Relaxed crystal structures

Co6Ge2B (Amm2), relaxed in r2SCAN:
{"group": "Amm2", "cell": {"a": 2.792, "b": 11.065, "c": 6.232}, "sites": [["Co", "2a", 0, 0, 0], ["Co", "2b", 0.5, 0, 0.3579], ["Co", "4d", 0, 0.1174, 0.6349], ["Co", "4e", 0.5, 0.1825, 0.9542], ["Ge", "4d", 0, 0.174, 0.2655], ["B", "2b", 0.5, 0, 0.7517]]}

CsThCo4Ge4 (P4/mmm), relaxed in r2SCAN:
{"group": "P4/mmm", "cell": {"a": 4.123, "c": 12.053}, "sites": [["Th", "1a", 0, 0, 0], ["Cs", "1d", 0.5, 0.5, 0.5], ["Co", "4i", 0, 0.5, 0.2009], ["Ge", "2h", 0.5, 0.5, 0.1092], ["Ge", "2g", 0, 0, 0.2937]]}

CsThCo4Ge2P2 (P4/mmm), relaxed in r2SCAN:
{"group": "P4/mmm", "cell": {"a": 4.054, "c": 11.7}, "sites": [["Th", "1a", 0, 0, 0], ["Cs", "1d", 0.5, 0.5, 0.5], ["Co", "4i", 0, 0.5, 0.2124], ["Ge", "2h", 0.5, 0.5, 0.1118], ["P", "2g", 0, 0, 0.2873]]}
